Relaxed point defects in Hf6C5N (C2/m)

Each is one defect in a periodic cell, named by the atoms that it adds and removes. Nearby atoms may have rearranged, and its site needn't be the most stable one. Unless it was free, the lattice is the bulk crystal's, which may come from another functional.

Fe in place of one Hf atom (C30FeHf35N6, net moment 4.4 μB), relaxed in r2SCAN:
72
Lattice="0 9.8078 0 -6.6071 -4.9039 -5.3389 -3.7711 0 10.6769" pbc="T T T"
Fe -5.744 -3.133 -4.106
Hf -5.658 -0.009 -4.009
Hf -5.657 3.295 -3.994
C -4.719 -1.633 -2.671
N -7.543 -0.007 -2.672
C -4.716 1.633 -2.667
C -7.54 3.274 -2.671
N -4.676 4.833 -2.609
Hf -6.592 -1.656 -1.361
Hf -6.588 4.912 -1.353
Hf -3.793 6.526 -1.36
Hf -3.778 -0.01 -1.329
Hf -6.597 1.635 -1.33
Hf -3.764 3.255 -1.324
C -8.491 -1.635 0.001
C -5.659 -0.003 0.001
C -2.818 1.624 0.009
C -5.659 3.264 0.006
C -8.49 4.903 0.001
C -2.828 4.903 0.005
C -5.66 6.535 -0.012
C -0.001 6.54 0.001
C -2.83 8.17 0
Hf -7.549 -3.269 1.329
Hf -4.715 -1.639 1.326
Hf -7.543 -0.006 1.325
Hf -1.846 0.012 1.326
Hf -4.716 1.632 1.337
Hf -7.549 3.27 1.333
Hf -1.87 3.256 1.336
Hf -4.705 4.899 1.325
Hf -1.887 6.545 1.324
C -9.435 -3.266 2.677
C -6.604 -1.638 2.666
N -3.775 -0.002 2.673
C -6.605 1.637 2.673
C -0.947 1.639 2.672
C -3.774 3.266 2.672
N -6.604 4.903 2.666
C -3.772 6.541 2.668
Hf -8.492 -1.648 4.019
Hf -5.668 -0.002 4.015
Hf -8.496 1.642 4.009
Hf -2.821 1.637 4.004
Hf -5.662 3.268 4.011
Hf -8.51 4.92 4.041
Hf -2.832 4.902 4.013
Hf -5.663 6.541 4.008
Hf -2.822 8.173 4.004
C -7.544 -3.267 5.331
C -4.717 -1.634 5.338
C -7.552 -0.005 5.34
C -4.718 1.633 5.341
C -7.554 3.279 5.344
C -4.718 4.904 5.34
C -1.884 6.537 5.336
Hf -6.638 -1.659 6.667
Hf -3.771 -0.004 6.668
Hf -6.604 1.634 6.68
Hf -3.779 3.267 6.674
Hf -6.634 4.912 6.677
Hf -3.779 6.541 6.67
N -5.659 -0.001 8.007
C -5.656 3.262 8.008
N -2.832 4.907 8.004
C -5.671 6.54 8.003
C -2.83 8.169 8.008
Hf -4.717 8.174 9.347
Hf -4.699 1.636 9.362
Hf -4.719 4.903 9.353
C -3.775 -0.001 10.672
C -3.779 3.284 10.667

Fe in place of one C atom (C29FeHf36N6, net moment 2.2 μB), relaxed in r2SCAN:
72
Lattice="0 9.8078 0 -6.6071 -4.9039 -5.3389 -3.7711 0 10.6769" pbc="T T T"
Hf -5.673 3.256 -4.011
Hf -5.559 -3.417 -3.852
Hf -5.615 0.091 -3.941
C -7.548 -3.267 -2.657
C -4.715 -1.642 -2.661
C -4.722 1.641 -2.669
C -7.548 3.27 -2.666
N -4.702 4.882 -2.643
Hf -6.609 -1.638 -1.337
Hf -3.804 -0.013 -1.307
Hf -6.614 1.652 -1.323
Hf -3.759 3.265 -1.321
Hf -6.627 4.889 -1.302
Hf -3.765 6.554 -1.291
C -5.662 -3.267 0.01
C -2.83 -1.628 0.006
C -5.663 0.004 0.001
C 0 0.007 0
C -2.836 1.633 0.002
Fe 0 3.124 0
C -5.665 3.273 0.007
C -2.84 4.913 0.008
C 0 6.546 0
Hf -7.547 -3.267 1.313
Hf -4.708 -1.633 1.332
Hf -7.537 0.016 1.305
Hf -1.873 0.024 1.323
Hf -4.738 1.637 1.327
Hf -7.548 3.269 1.336
Hf -4.739 4.923 1.331
Hf -1.89 6.543 1.34
Hf -2.023 3.293 1.433
N -9.423 0.016 2.644
C -6.588 -1.63 2.653
N -3.772 0.001 2.669
C -6.603 1.647 2.665
C -3.79 3.274 2.685
N -6.606 4.905 2.669
N -0.956 4.919 2.694
C -3.775 6.551 2.673
Hf -8.355 -1.611 3.905
Hf -5.639 0.02 4.007
Hf -8.488 1.639 3.998
Hf -2.831 1.637 4.025
Hf -5.67 3.271 4.006
Hf -8.505 4.928 4.015
Hf -2.841 4.92 4.033
Hf -5.64 6.541 4.011
Hf -2.83 8.173 4.002
C -4.713 -1.631 5.331
C -7.538 0.009 5.33
C -1.886 0.001 5.338
C -4.716 1.637 5.328
C -7.548 3.275 5.332
C -1.886 3.275 5.338
C -4.716 4.908 5.337
C -7.542 6.536 5.336
C -1.886 6.544 5.338
Hf -3.751 -0.015 6.64
Hf -6.614 1.65 6.629
Hf -6.574 4.891 6.645
Hf -6.619 -1.639 6.659
Hf -3.77 3.266 6.675
Hf -3.764 6.556 6.661
N -5.677 -0.022 7.981
C -2.83 1.637 7.995
C -5.664 3.262 7.999
C -5.656 6.545 8.007
C -2.831 8.174 8.004
Hf -4.82 1.487 9.19
Hf -4.763 4.995 9.279
Hf -4.705 8.16 9.349

Fe in place of one N atom (C30FeHf36N5, net moment 2.5 μB), relaxed in r2SCAN:
72
Lattice="0 9.8078 0 -6.6071 -4.9039 -5.3389 -3.7711 0 10.6769" pbc="T T T"
Hf -5.513 0 -4.117
Hf -5.672 -3.252 -4.011
Hf -5.672 3.252 -4.011
C -4.708 -1.647 -2.678
C -4.708 1.647 -2.678
N -4.716 4.904 -2.672
Hf -3.764 3.28 -1.358
Hf -3.764 6.528 -1.358
Hf -3.806 0 -1.346
Hf -6.617 4.904 -1.326
Hf -6.533 -1.761 -1.223
Hf -6.533 1.761 -1.223
C -2.841 -1.615 -0.019
C -5.655 0 0.013
C -2.841 1.615 -0.019
C -5.652 3.289 0.018
C -8.49 4.904 0.006
C -2.838 4.904 -0.014
C -5.652 6.518 0.018
Hf -1.96 3.143 1.223
Hf -1.96 6.665 1.223
Hf -7.55 0 1.316
Hf -1.876 0 1.326
Hf -4.687 4.904 1.345
Hf -7.558 -3.283 1.352
Hf -4.729 -1.624 1.358
Hf -4.729 1.624 1.358
Hf -7.558 3.283 1.352
C -6.602 -1.639 2.676
N -3.777 0 2.672
C -6.602 1.639 2.676
C -0.943 1.618 2.669
C -3.784 3.257 2.677
N -6.61 4.904 2.678
Fe -0.943 4.904 2.669
C -3.784 6.551 2.677
C -0.943 8.19 2.669
Hf -8.484 -1.648 3.983
Hf -5.65 0 4.006
Hf -8.484 1.648 3.983
Hf -2.821 1.652 4.01
Hf -5.681 3.252 4.007
Hf -8.497 4.904 4.019
Hf -5.681 6.556 4.007
Hf -2.821 8.156 4.01
Hf -2.979 4.904 4.117
C -4.715 -1.629 5.34
C -7.523 0 5.315
C -4.715 1.629 5.34
C -7.548 3.275 5.337
C -7.548 6.533 5.337
C -1.893 3.26 5.36
C -4.741 4.904 5.362
C -1.893 6.548 5.36
Hf -6.582 -1.652 6.669
Hf -3.767 0 6.658
Hf -6.582 1.652 6.669
Hf -3.78 3.256 6.693
Hf -6.614 4.904 6.671
Hf -3.78 6.552 6.693
N -5.654 0 7.998
C -2.828 1.635 8.008
C -5.662 3.265 8
N -2.828 4.904 8.008
C -5.662 6.543 8
C -2.828 8.173 8.008
Hf -4.706 1.621 9.324
Hf -4.706 8.187 9.324
Hf -4.714 4.904 9.36
C -3.774 0 10.67
C -3.764 3.26 10.656
C -3.764 6.548 10.656
